Relaxed point defects in Hf3ZrO8 (P-1)

Each is one defect in a periodic cell, named by the atoms that it adds and removes. Nearby atoms may have rearranged, and its site needn't be the most stable one. Unless it was free, the lattice is the bulk crystal's, which may come from another functional.

One interstitial S atom (Hf24O64SZr8, charge +3, atomic moments summing to 0.8 μB), loosely relaxed in r2SCAN:
97
Lattice="1.7794 10.4583 -0.0022 -9.3587 5.2644 0.0025 -0.8717 -5.2199 10.3862" pbc="T T T"
Hf -0.475 4.128 0.196
Hf -5.521 4.157 0.161
Hf -4.678 9.438 0.205
Hf 0.368 9.375 0.174
O -2.135 0.825 0.896
O -1.212 6.014 0.863
O -5.459 11.314 0.925
O -6.324 6.074 0.973
O -3.458 7.8 1.207
O -4.496 2.549 1.262
O -9.251 5.112 1.266
O -3.984 5.184 1.322
O -8.67 7.698 1.283
O -8.263 10.345 1.316
O -3.136 10.413 1.349
O -7.846 12.92 1.26
O -1.6 3.4 1.728
O -5.824 8.627 1.729
O -0.7 8.652 1.746
O -6.761 3.512 1.773
Hf -0.92 1.501 2.376
Hf -0.086 6.7 2.378
Hf -4.832 6.89 2.363
Hf -4.245 12.015 2.423
Zr -8.751 3.598 2.737
S -6.948 5.329 2.744
Zr -3.318 3.729 2.827
Zr -7.605 9.002 2.761
Zr -2.407 9.033 2.82
O -6.804 6.851 3.442
O -1.774 7.039 3.441
O -2.594 1.817 3.498
O -5.991 12.33 3.504
O 0.631 5.326 3.841
O -0.209 0.07 3.892
O -4.43 5.409 3.878
O -4.027 8.024 3.92
O -3.586 10.646 3.885
O 0.284 2.686 3.977
O -4.921 2.779 3.968
O 0.98 7.905 3.974
O -7.113 4.53 4.18
O -2.144 4.443 4.34
O -6.403 9.632 4.308
O -1.26 9.691 4.351
Hf -3.778 1.125 5.005
Hf -2.867 6.359 5.003
Hf -7.164 11.548 5
Hf -8.135 6.383 5.179
Hf -1.351 -1.089 5.444
Hf -0.445 4.151 5.424
Hf -4.683 9.42 5.424
Hf -5.441 4.159 5.49
O -1.163 6.055 6.04
O -7.226 0.817 6.075
O -2.054 0.819 6.081
O -6.338 6.049 6.056
O -3.543 7.779 6.434
O -4.877 -0.072 6.54
O -4.4 2.549 6.475
O -9.541 2.55 6.46
O -9.085 5.148 6.527
O -3.971 5.155 6.546
O -8.676 7.79 6.513
O -8.222 10.367 6.524
O -6.772 3.457 6.844
O -2.524 -1.784 6.919
O -1.629 3.47 6.933
O -5.874 8.699 6.916
Zr -6.017 1.557 7.572
Zr -0.922 1.552 7.626
Zr -5.132 6.805 7.576
Zr -0.007 6.763 7.569
Hf -4.227 -1.501 7.995
Hf -8.451 3.728 8.027
Hf -3.342 3.753 8.035
Hf -7.563 8.993 8.043
O -7.716 1.871 8.725
O -2.609 1.879 8.693
O -6.843 7.111 8.688
O -1.733 7.076 8.667
O 0.659 5.35 9.044
O -0.67 -2.493 9.145
O -5.366 0.142 9.082
O -0.223 0.102 9.056
O -4.922 2.781 9.133
O -4.48 5.393 9.073
O -4.021 8.012 9.125
O 0.218 2.752 9.155
O -3.037 -0.767 9.482
O -7.251 4.488 9.493
O -2.187 4.485 9.516
O -6.364 9.722 9.544
Hf -8.973 1.131 10.144
Hf -3.77 1.113 10.14
Hf -8.016 6.343 10.155
Hf -2.911 6.374 10.179

One interstitial S atom (Hf48O128SZr16, charge +1, atomic moments summing to 0.8 μB), loosely relaxed in r2SCAN:
193
Lattice="-8.469 10.4936 0.0014 -10.2303 0.0445 10.3886 10.2664 -0.026 10.3815" pbc="T T T"
O -8.348 10.335 1.247
O -4.009 5.135 1.325
O -6.029 8.418 1.409
O -1.613 3.391 1.712
Hf -5.132 6.744 2.35
Hf -0.903 1.498 2.365
Zr -7.765 8.835 2.681
S -5.9 10.374 2.739
Zr -3.339 3.713 2.814
O -2.59 1.808 3.49
O -6.83 7.108 3.498
O -0.198 0.092 3.862
O -4.922 2.743 3.939
O -4.474 5.378 3.86
O -9.223 7.956 3.942
O -4.045 8.012 3.942
O 0.206 2.714 3.953
O -7.26 4.471 4.302
O -2.147 4.451 4.315
O -11.503 9.705 4.321
O -6.252 9.722 4.292
Hf -3.79 1.102 4.979
Hf -8.022 6.341 4.976
Hf -2.896 6.335 4.964
Hf 1.304 1.146 5.059
Hf -5.56 4.163 5.409
Hf -0.449 4.162 5.416
Hf -9.796 9.413 5.411
Hf -4.54 9.39 5.502
O 3.036 0.74 6.125
O -2.064 0.808 6.061
O -6.311 6.049 6.063
O -1.191 6.041 6.064
O -4.416 2.527 6.448
O -8.64 7.782 6.435
O 0.698 2.516 6.466
O -3.981 5.129 6.518
O 1.138 5.108 6.517
O -9.093 5.151 6.525
O -3.497 7.754 6.457
O -13.331 10.394 6.532
O -8.197 10.377 6.514
O -3.041 10.367 6.57
O -1.629 3.442 6.908
O 3.48 3.41 6.868
O -6.743 3.465 6.908
O -10.967 8.715 6.915
O -5.852 8.67 6.872
O -0.72 8.67 6.918
Zr -0.901 1.528 7.591
Zr 4.247 1.524 7.58
Zr -6.004 1.553 7.575
Zr -10.228 6.797 7.574
Zr -5.12 6.766 7.568
Zr 0.012 6.761 7.571
Hf -3.341 3.726 8.011
Hf 1.797 3.713 8.011
Hf -8.446 3.753 8.018
Hf -2.427 8.945 8.03
Hf -12.673 8.995 8.01
Hf -7.556 8.968 8.009
O -2.61 1.84 8.678
O 2.529 1.843 8.69
O -7.724 1.882 8.688
O -11.948 7.111 8.685
O -6.829 7.091 8.676
O -1.699 7.073 8.696
O -5.335 0.136 9.07
O -0.213 0.115 9.054
O 4.893 0.104 9.07
O 0.224 2.747 9.126
O 5.352 2.738 9.126
O -4.9 2.766 9.146
O 0.683 5.342 9.058
O -9.57 5.386 9.068
O -4.46 5.36 9.059
O -14.239 8.038 9.135
O -9.12 8.018 9.133
O -4.009 7.992 9.127
O 1.124 7.973 9.131
O -10.021 2.789 9.152
O -16.59 9.787 9.444
O -2.143 4.447 9.49
O 3.009 4.438 9.47
O -12.374 4.497 9.51
O -7.253 4.481 9.501
O -11.49 9.721 9.505
O -6.363 9.699 9.482
O -1.27 9.703 9.489
Hf -8.936 1.131 10.139
Hf -3.772 1.107 10.184
Hf 1.351 1.086 10.17
Hf 6.454 1.09 10.166
Hf -2.905 6.332 10.167
Hf 2.247 6.29 10.158
Hf -13.123 6.378 10.18
Hf -8.007 6.36 10.177
Hf -0.434 4.135 10.587
Hf 4.697 4.112 10.606
Hf -10.676 4.186 10.614
Hf -5.558 4.171 10.607
Hf -14.896 9.42 10.555
Hf -9.782 9.415 10.601
Hf -4.664 9.395 10.598
Hf 0.401 9.363 10.561
O -7.222 0.83 11.262
O -2.066 0.808 11.277
O 3.046 0.774 11.275
O 8.138 0.772 11.275
O 3.889 5.91 11.337
O -6.314 6.048 11.291
O -1.212 6.011 11.269
O -11.433 6.067 11.292
O -4.396 2.528 11.645
O 0.695 2.476 11.63
O 5.814 2.476 11.637
O -3.545 7.74 11.633
O 1.512 7.659 11.628
O -8.671 7.754 11.641
O -9.541 2.488 11.672
O -3.995 5.149 11.71
O 1.11 5.096 11.702
O -9.117 5.158 11.714
O -13.813 7.791 11.657
O -13.356 10.429 11.734
O -8.224 10.382 11.706
O -3.107 10.371 11.712
O -6.734 3.407 12.092
O -1.583 3.418 12.096
O 3.504 3.358 12.075
O -0.729 8.627 12.092
O -10.964 8.683 12.095
O -5.841 8.664 12.089
Hf -0.86 1.528 12.76
Hf 4.241 1.505 12.759
Hf -5.883 1.636 12.843
Hf -0.052 6.707 12.759
Hf -10.232 6.807 12.767
Hf -5.108 6.791 12.766
Zr 1.796 3.698 13.193
Zr -8.45 3.778 13.224
Zr -3.281 3.77 13.202
Zr -12.66 9.023 13.223
Zr -7.552 8.984 13.206
Zr -2.448 8.963 13.201
O -2.559 1.836 13.868
O 2.546 1.798 13.871
O -1.724 7.036 13.859
O -11.944 7.096 13.87
O -6.803 7.096 13.88
O -7.564 2.046 14.132
O -0.214 0.134 14.249
O 0.666 5.35 14.246
O 4.906 0.121 14.253
O 0.216 2.73 14.331
O -4.862 2.8 14.319
O -9.584 5.401 14.255
O -4.442 5.405 14.256
O -9.143 7.998 14.332
O -4.025 7.994 14.333
O -5.234 0.201 14.35
O -2.114 4.462 14.72
O -7.216 4.555 14.666
O -11.446 9.718 14.722
O -6.357 9.708 14.71
Hf -3.7 1.149 15.389
Hf 1.358 1.096 15.366
Hf -7.999 6.38 15.359
Hf -2.882 6.351 15.378
Hf -5.541 4.198 15.8
Hf -0.404 4.159 15.803
Hf -9.75 9.415 15.811
Hf -4.651 9.408 15.802
O -2.017 0.813 16.466
O 3.073 0.805 16.457
O -6.299 6.066 16.476
O -1.155 6.057 16.451
O 0.733 2.527 16.84
O -4.398 2.55 16.835
O -8.624 7.781 16.844
O -3.499 7.77 16.842
O -3.963 5.141 16.916
O -8.173 10.384 16.909
O -1.601 3.46 17.295
O -5.838 8.687 17.287
Zr -0.853 1.55 17.961
Zr -5.09 6.789 17.962
Hf -3.303 3.742 18.402
Hf -7.541 8.984 18.396
O -2.583 1.861 19.066
O -6.791 7.116 19.104
O -0.215 0.123 19.425
O -4.422 5.382 19.46

One interstitial C atom (CHf24O64Zr8, charge +4), loosely relaxed in r2SCAN:
97
Lattice="1.7794 10.4583 -0.0022 -9.3587 5.2644 0.0025 -0.8717 -5.2199 10.3862" pbc="T T T"
Hf -4.644 9.37 0.143
Hf -5.545 4.146 0.214
Hf -0.533 4.237 0.184
Hf 0.41 9.341 0.167
O -0.384 11.195 0.847
O -6.285 6.012 0.917
O -1.256 6.063 0.902
O -5.584 11.16 1.049
O -4.414 2.53 1.235
O -3.535 7.735 1.221
O -8.297 10.42 1.246
O -7.828 12.964 1.237
O -9.18 5.138 1.317
O -3.959 5.139 1.317
O -3.171 10.41 1.3
O -8.377 7.584 1.632
O -1.524 3.294 1.684
O -6.772 3.373 1.696
O -5.769 8.645 1.737
O -0.739 8.68 1.736
Hf -5.003 6.751 2.322
Hf -1.108 1.384 2.351
Hf -0.084 6.797 2.392
Hf -4.136 12.063 2.381
Zr -6.76 10.176 2.557
Zr -8.52 3.721 2.789
Zr -3.305 3.742 2.805
Zr -2.481 8.976 2.818
C -8.05 7.517 2.869
O -6.986 6.979 3.346
O -6.05 12.061 3.379
O -2.659 1.789 3.477
O -1.743 7.076 3.497
O 0.398 2.596 3.752
O -4.463 5.365 3.838
O 0.744 5.443 3.834
O -3.622 10.603 3.846
O -0.262 0.122 3.867
O -4.935 2.749 3.911
O -4.085 7.955 3.931
O 1.116 7.983 4
O -7.296 4.371 4.33
O -2.062 4.462 4.25
O -1.299 9.665 4.338
O -6.404 9.644 4.437
Hf -3.831 1.087 5.016
Hf -2.912 6.34 4.986
Hf -8.076 6.174 5.167
Hf -7.17 11.636 5.15
Hf -1.385 -1.093 5.429
Hf -5.56 4.137 5.414
Hf -0.395 4.238 5.391
Hf -4.668 9.39 5.431
O -2.08 0.818 6.03
O -6.289 6.057 6.006
O -7.174 0.868 6.052
O -1.161 6.034 6.067
O -4.433 2.54 6.428
O -8.677 7.79 6.36
O -3.514 7.759 6.442
O -4.872 -0.09 6.529
O -9.118 5.126 6.549
O -3.978 5.137 6.494
O -8.205 10.401 6.541
O -9.575 2.561 6.572
O -1.613 3.475 6.848
O -2.526 -1.788 6.946
O -6.761 3.488 6.937
O -5.841 8.695 6.933
Zr -0.924 1.566 7.536
Zr -6.004 1.557 7.58
Zr -5.107 6.789 7.56
Zr -0.032 6.761 7.636
Hf -4.251 -1.496 8.001
Hf -3.322 3.741 7.958
Hf -7.554 8.971 7.998
Hf -8.453 3.711 8.083
O -2.607 1.865 8.638
O -7.723 1.845 8.696
O -6.836 7.087 8.663
O -1.726 7.094 8.699
O -0.244 0.122 9.026
O -4.484 5.363 9.045
O -5.36 0.13 9.068
O 0.213 2.743 9.084
O -4.896 2.766 9.106
O 0.684 5.323 9.064
O -4.032 7.983 9.124
O -0.611 -2.518 9.394
O -3.035 -0.731 9.468
O -7.26 4.494 9.522
O -2.158 4.451 9.458
O -6.357 9.687 9.498
Hf -3.792 1.137 10.119
Hf -2.931 6.33 10.131
Hf -8.083 6.386 10.074
Hf -8.842 1.034 10.173

One interstitial C atom (CHf48O128Zr16, charge +2), loosely relaxed in r2SCAN:
193
Lattice="-8.469 10.4936 0.0014 -10.2303 0.0445 10.3886 10.2664 -0.026 10.3815" pbc="T T T"
O -8.346 10.374 1.236
O -4 5.129 1.327
O -5.843 8.599 1.642
O -1.599 3.402 1.726
Hf -0.937 1.504 2.36
Hf -5.13 6.752 2.373
Zr -3.351 3.72 2.821
Zr -7.537 9.013 2.783
O -2.595 1.811 3.493
O -6.827 7.057 3.459
O -0.267 0.137 3.86
O 0.341 2.698 3.944
O -4.462 5.368 3.872
O -9.169 7.996 3.94
O -4.046 7.987 3.932
O -4.923 2.746 3.952
O -2.126 4.437 4.311
O -7.267 4.467 4.335
O -11.521 9.703 4.335
O -6.472 9.571 4.501
Hf -3.791 1.104 4.99
Hf -2.894 6.326 4.982
Hf -8.006 6.376 4.964
Hf 1.247 1.005 5.112
Hf -0.428 4.138 5.412
Hf -5.564 4.169 5.421
Hf -9.809 9.391 5.394
Hf -4.685 9.374 5.422
O 3.072 0.851 5.971
O -2.064 0.809 6.064
O -1.171 6.03 6.05
O -6.295 6.075 6.067
O -3.526 7.752 6.438
O -4.424 2.527 6.462
O 0.69 2.493 6.472
O -9.088 5.149 6.545
O -3.974 5.126 6.531
O 1.146 5.089 6.512
O -8.642 7.78 6.456
O -13.339 10.395 6.543
O -8.225 10.372 6.544
O -3.102 10.359 6.517
O 3.506 3.432 6.914
O -6.751 3.457 6.928
O -1.621 3.452 6.908
O -10.979 8.701 6.908
O -0.73 8.668 6.903
O -5.815 8.724 6.982
Zr -0.894 1.536 7.592
Zr 4.24 1.515 7.564
Zr -6.008 1.551 7.584
Zr -10.223 6.793 7.577
Zr -5.103 6.782 7.581
Zr 0.009 6.755 7.569
Hf -8.447 3.75 8.026
Hf -3.329 3.74 8.014
Hf 1.797 3.709 8.023
Hf -12.674 8.979 7.997
Hf -7.559 8.962 8.04
Hf -2.45 8.951 8.004
O 2.511 1.806 8.654
O -2.606 1.85 8.662
O -11.955 7.105 8.685
O -6.828 7.089 8.692
O -1.707 7.07 8.673
O -7.699 1.88 8.787
O -5.365 0.128 9.084
O -0.22 0.116 9.068
O 4.886 0.099 9.05
O 5.34 2.73 9.118
O -10.052 2.773 9.125
O -4.896 2.764 9.146
O 0.229 2.751 9.142
O -9.568 5.372 9.08
O -4.451 5.367 9.075
O 0.682 5.351 9.057
O -14.256 8.008 9.129
O -9.13 8.01 9.146
O -3.998 7.993 9.144
O 1.122 7.981 9.122
O 2.991 4.43 9.499
O -12.383 4.474 9.5
O -7.25 4.483 9.51
O -2.133 4.452 9.508
O -11.492 9.722 9.488
O -6.385 9.692 9.53
O -1.273 9.685 9.484
O -16.603 9.798 9.52
Hf -9.054 1.131 10.088
Hf -3.741 1.099 10.132
Hf 1.35 1.092 10.182
Hf 6.443 1.075 10.158
Hf -2.87 6.346 10.182
Hf 2.237 6.319 10.183
Hf -13.125 6.353 10.171
Hf -8.004 6.365 10.174
Hf -14.879 9.343 10.543
Hf 4.692 4.125 10.601
Hf -10.698 4.186 10.594
Hf -5.54 4.197 10.586
Hf -0.413 4.16 10.598
Hf 0.406 9.344 10.589
Hf -9.781 9.416 10.604
Hf -4.665 9.396 10.607
O -2.072 0.807 11.274
O 3.051 0.791 11.277
O 8.135 0.775 11.263
O -6.323 6.03 11.308
O -1.173 6.041 11.278
O 3.947 6 11.269
O -11.424 6.057 11.279
O -9.538 2.509 11.631
O -4.32 2.547 11.611
O 0.694 2.485 11.646
O 5.815 2.476 11.633
O -3.546 7.74 11.646
O 1.575 7.72 11.632
O -13.768 7.776 11.625
O -8.677 7.753 11.646
O -7.387 0.746 11.656
O 1.141 5.124 11.716
O -9.114 5.158 11.712
O -3.988 5.156 11.724
O -8.233 10.383 11.719
O -3.11 10.372 11.714
O -13.417 10.462 11.675
O -6.701 3.338 12.094
O -1.567 3.435 12.115
O 3.521 3.398 12.101
O -0.734 8.641 12.097
O -10.979 8.684 12.086
O -5.844 8.654 12.103
C -8.053 0.539 12.79
Hf -0.868 1.53 12.767
Hf 4.246 1.518 12.763
Hf -5.68 1.652 12.782
Hf -10.247 6.815 12.764
Hf -5.103 6.784 12.776
Hf 0.028 6.77 12.774
Zr -8.474 3.806 13.141
Zr 1.804 3.712 13.208
Zr -3.241 3.795 13.216
Zr -12.684 8.988 13.209
Zr -7.554 8.973 13.21
Zr -2.45 8.959 13.206
O -7.748 1.482 13.664
O -2.612 1.82 13.846
O 2.545 1.801 13.877
O -6.825 7.044 13.874
O -1.696 7.047 13.87
O -11.95 7.093 13.867
O -5.327 0.166 14.229
O -9.579 5.396 14.23
O -0.228 0.129 14.25
O 4.895 0.123 14.259
O 0.209 2.731 14.34
O -4.902 2.77 14.308
O -4.442 5.387 14.264
O 0.676 5.367 14.259
O -9.151 7.986 14.328
O -4.03 7.983 14.339
O -7.26 4.381 14.677
O -2.101 4.466 14.73
O -11.491 9.701 14.712
O -6.365 9.694 14.719
Hf -3.746 1.093 15.385
Hf 1.354 1.092 15.362
Hf -8.015 6.343 15.361
Hf -2.866 6.357 15.374
Hf -5.541 4.184 15.812
Hf -0.383 4.168 15.811
Hf -9.765 9.399 15.796
Hf -4.651 9.41 15.801
O -2.051 0.806 16.431
O -6.306 6.045 16.441
O 3.054 0.798 16.48
O -1.154 6.053 16.463
O -4.4 2.54 16.812
O 0.738 2.517 16.849
O -8.618 7.77 16.83
O -3.509 7.765 16.844
O -3.967 5.137 16.911
O -8.2 10.372 16.904
O -1.609 3.452 17.28
O -5.834 8.688 17.299
Zr -0.89 1.549 17.92
Zr -5.106 6.769 17.948
Hf -3.319 3.731 18.389
Hf -7.538 8.973 18.392
O -2.599 1.848 19.045
O -6.801 7.114 19.085
O -0.229 0.126 19.4
O -4.425 5.368 19.444

One interstitial C atom (CHf48O128Zr16), loosely relaxed in r2SCAN:
193
Lattice="-8.469 10.4936 0.0014 -10.2303 0.0445 10.3886 10.2664 -0.026 10.3815" pbc="T T T"
O -4.003 5.127 1.326
O -8.322 10.398 1.25
O -5.884 8.572 1.597
O -1.606 3.404 1.715
Hf -0.885 1.518 2.368
Hf -5.124 6.765 2.369
Zr -7.618 8.982 2.699
Zr -3.336 3.716 2.817
C -5.944 10.407 2.966
O -2.587 1.81 3.485
O -6.806 7.116 3.509
O -0.191 0.126 3.891
O -4.924 2.742 3.939
O -4.466 5.374 3.863
O -9.193 7.986 3.944
O 0.178 2.736 3.97
O -4.015 7.979 3.966
O -6.12 9.766 4.166
O -2.146 4.447 4.326
O -7.256 4.481 4.302
O -11.496 9.708 4.318
Hf -3.781 1.102 4.975
Hf -2.889 6.33 4.97
Hf -8.013 6.369 4.958
Hf 1.275 1.153 5.076
Hf -5.555 4.171 5.408
Hf -0.448 4.167 5.427
Hf -9.784 9.401 5.397
Hf -4.51 9.385 5.495
O -2.057 0.812 6.062
O 3.041 0.75 6.092
O -1.184 6.046 6.072
O -6.307 6.053 6.067
O -4.408 2.528 6.444
O -8.633 7.78 6.442
O 0.696 2.525 6.477
O -3.977 5.131 6.524
O 1.144 5.11 6.53
O -9.101 5.151 6.518
O -3.484 7.753 6.471
O -13.326 10.388 6.513
O -8.188 10.371 6.512
O -3.039 10.365 6.572
O -5.854 8.674 6.843
O -1.629 3.445 6.919
O 3.493 3.418 6.897
O -6.737 3.471 6.9
O -10.964 8.712 6.907
O -0.712 8.673 6.922
Zr -6.003 1.548 7.561
Zr -0.91 1.531 7.598
Zr 4.245 1.524 7.579
Zr -10.23 6.796 7.564
Zr -5.11 6.767 7.566
Zr 0.021 6.764 7.576
Hf -8.449 3.75 7.998
Hf -3.346 3.729 8.021
Hf 1.801 3.721 8.028
Hf -2.413 8.946 8.043
Hf -12.675 8.992 8.009
Hf -7.55 8.965 8.002
O -7.765 1.849 8.593
O -2.612 1.845 8.691
O 2.528 1.84 8.688
O -11.949 7.106 8.678
O -6.819 7.091 8.678
O -1.694 7.075 8.703
O -5.312 0.13 9.037
O -0.207 0.116 9.052
O 4.9 0.105 9.07
O 5.352 2.74 9.133
O -10.013 2.796 9.148
O -4.909 2.764 9.137
O 0.227 2.754 9.136
O -9.567 5.39 9.062
O -4.456 5.358 9.061
O 0.684 5.351 9.066
O -14.242 8.04 9.141
O -9.113 8.019 9.127
O -4.004 7.994 9.131
O 1.122 7.981 9.123
O 3.003 4.443 9.493
O -12.375 4.492 9.51
O -7.264 4.451 9.509
O -2.135 4.453 9.496
O -16.622 9.743 9.494
O -11.485 9.713 9.504
O -6.355 9.703 9.476
O -1.252 9.703 9.499
Hf -8.882 1.142 10.156
Hf -3.79 1.109 10.196
Hf 1.35 1.09 10.172
Hf 6.466 1.09 10.17
Hf -2.894 6.327 10.177
Hf 2.246 6.321 10.167
Hf -13.125 6.382 10.18
Hf -8.002 6.351 10.17
Hf -5.572 4.129 10.633
Hf 4.702 4.132 10.604
Hf -10.671 4.19 10.604
Hf -0.434 4.151 10.605
Hf -9.783 9.414 10.598
Hf -4.662 9.395 10.598
Hf 0.44 9.384 10.573
Hf -14.902 9.451 10.576
O -7.087 0.937 11.065
O -2.065 0.803 11.273
O 3.047 0.78 11.276
O 8.145 0.784 11.283
O -6.312 6.032 11.283
O -1.191 6.027 11.28
O 3.929 5.987 11.299
O -11.421 6.073 11.279
O -4.428 2.494 11.645
O 0.699 2.491 11.634
O 5.816 2.477 11.639
O -3.543 7.732 11.636
O 1.568 7.721 11.616
O -8.659 7.751 11.632
O -9.535 2.517 11.663
O -3.998 5.131 11.708
O 1.131 5.126 11.706
O -9.113 5.163 11.715
O -13.778 7.762 11.66
O -13.344 10.381 11.731
O -8.217 10.385 11.702
O -3.107 10.368 11.708
O -6.742 3.412 12.139
O -1.602 3.411 12.09
O 3.518 3.385 12.082
O -0.718 8.645 12.085
O -10.946 8.682 12.102
O -5.842 8.652 12.081
Hf -6.067 1.46 12.806
Hf -0.864 1.533 12.753
Hf 4.247 1.512 12.757
Hf -10.223 6.803 12.762
Hf -5.11 6.774 12.758
Hf 0.007 6.763 12.761
Zr -3.339 3.715 13.193
Zr 1.803 3.716 13.196
Zr -8.462 3.772 13.209
Zr -12.657 8.997 13.217
Zr -7.554 8.976 13.2
Zr -2.434 8.959 13.197
O -2.558 1.822 13.868
O 2.548 1.806 13.863
O -1.699 7.045 13.858
O -11.928 7.077 13.871
O -6.812 7.063 13.866
O -7.719 1.882 13.993
O -0.209 0.136 14.242
O 4.911 0.117 14.242
O -4.461 5.379 14.247
O 0.673 5.366 14.241
O -5.235 0.154 14.334
O -4.904 2.748 14.336
O 0.219 2.739 14.317
O -9.582 5.407 14.257
O -9.132 7.998 14.328
O -4.023 7.98 14.322
O -2.133 4.449 14.703
O -7.257 4.475 14.717
O -11.442 9.708 14.721
O -6.354 9.697 14.698
Hf -3.719 1.141 15.369
Hf 1.361 1.096 15.357
Hf -2.879 6.337 15.356
Hf -7.994 6.363 15.365
Hf -5.536 4.171 15.795
Hf -0.416 4.164 15.787
Hf -9.75 9.419 15.805
Hf -4.644 9.402 15.793
O 3.088 0.805 16.423
O -1.162 6.054 16.441
O -2.02 0.817 16.461
O -6.285 6.067 16.454
O -4.396 2.542 16.845
O 0.726 2.53 16.818
O -8.621 7.78 16.836
O -3.499 7.763 16.829
O -3.96 5.135 16.909
O -8.167 10.384 16.901
O -1.599 3.464 17.294
O -5.827 8.701 17.293
Zr -0.846 1.549 17.958
Zr -5.087 6.789 17.955
Hf -3.302 3.742 18.399
Hf -7.54 8.989 18.394
O -2.579 1.861 19.064
O -6.806 7.103 19.072
O -0.203 0.128 19.419
O -4.423 5.383 19.452
